Relaxed point defects in Li3Mn3O8 (P4332)

Each is one defect in a periodic cell, named by the atoms that it adds and removes. Nearby atoms may have rearranged, and its site needn't be the most stable one. Unless it was free, the lattice is the bulk crystal's, which may come from another functional.

One O vacancy (Li24Mn24O63, net moment 66 μB), relaxed in r2SCAN:
111
Lattice="-8.0867 -8.0867 0 0 8.0867 8.0867 -8.0867 0 -8.0867" pbc="T T T"
Li -16.158 -8.082 -8.07
Li -14.108 -6.191 -5.996
Li -10.044 -2.074 -6.01
Mn -11.135 -5.042 -5.065
O -11.311 -3.197 -5.125
Li -7.067 -1.016 -5.053
O -13.082 -4.943 -4.985
Mn -13.163 -3.04 -5.047
Mn -9.104 1.007 -5.03
O -7.279 1.043 -4.898
O -9.132 -0.876 -4.843
Li -8.099 -4.026 -4.074
Li -12.158 -0.035 -4.034
Li -4.062 -0.01 -4.037
O -13.197 -3.158 -3.251
O -11.331 -5.071 -3.19
O -9.002 0.92 -3.096
O -5.247 1.178 -3.097
Mn -13.151 -5.047 -3.04
Li -11.105 -3.029 -3.035
Mn -9.076 -1.006 -3.032
O -7.205 -0.809 -2.978
Mn -7.067 1.017 -3.035
O -6.991 2.952 -2.95
O -9.028 -2.848 -2.873
O -10.953 -0.98 -2.82
Li -10.125 -6.025 -2.001
Li -14.139 -1.998 -2.019
Li -6.028 -2.015 -2.016
Li -10.141 2.068 -2.039
O -7.076 1.225 -1.157
O -5.188 3.104 -1.229
Mn -7.065 -5.1 -1.1
O -9.142 -1.104 -1.092
O -8.946 3.224 -1.05
O -8.935 -4.848 -1.011
Mn -9.035 -3.012 -1.037
Mn -11.09 -1.023 -0.997
Mn -3.01 -1.008 -1.042
Li -13.11 0.997 -1.031
Li -5.049 1.018 -1.012
Mn -7.063 3.058 -1.02
Mn -9.096 5.052 -1.008
O -7.11 -3.159 -0.869
O -10.859 -2.883 -0.93
O -12.903 -1.068 -0.871
O -7.167 4.976 -0.929
O -4.858 -1.032 -0.822
O -11.005 0.852 -0.8
O -2.974 0.86 -0.803
Li -8.512 0.444 -0.325
Li -12.102 -4.051 -0.016
O -7.048 -5.039 0.841
O -7.011 3.189 0.802
O -8.745 -2.921 0.91
O -11.188 -0.921 0.936
O -8.888 5.099 0.867
Li -9.182 -5.15 0.978
Mn -13.123 -1.025 1.006
Mn -4.861 -0.988 1.029
O -3.086 -0.946 0.952
O -12.992 0.802 1.03
Mn -11.126 1.014 1.028
Mn -2.993 1.034 1.024
Li -9.104 3.064 1.033
Mn -7.065 5.056 1.005
O -6.858 6.925 0.95
Mn -7.077 -3.363 1.054
O -5.309 -2.884 1.051
O -4.898 0.786 1.059
O -3.062 2.833 1.147
O -5.132 5.138 1.094
O -9.254 1.001 1.238
O -1.146 0.966 1.216
O -11.193 2.845 1.155
Li -6.09 2.001 2.019
Li -10.092 -2.01 2.078
O -6.988 -3.077 2.812
O -5.132 -1.183 2.843
O -6.924 5.009 2.824
O -2.944 1.092 2.947
O -5.002 6.873 2.879
O -11.055 1.119 2.952
Mn -3.039 3.026 3.036
O -3.176 4.848 2.979
Mn -5.049 5.051 3.024
Mn -9.12 1.027 3.06
O -9.319 2.914 3.082
O -1.21 2.884 3.055
O -4.969 3.118 3.112
Li -7.11 -1.037 3.222
O -9.132 -0.856 3.246
O -7.287 1.028 3.174
Li -0.056 4.042 4.058
O -5.1 4.901 4.849
O -3.235 2.993 4.905
O -9.015 0.932 4.978
Mn -7.082 1 5.039
O -5.26 1.153 4.985
Mn -5.047 3.027 5.03
Li -3.034 5.049 5.049
Mn -9.105 -0.998 5.071
O -7.229 -0.817 5.116
O -7 2.946 5.133
O -0.979 5.261 5.209
O -2.907 7.122 5.255
O -7.117 1.19 6.914
O -5.197 3.039 6.865
O -1.109 6.989 7
O -2.839 5.206 7.123
Li -4.046 4.03 8.036
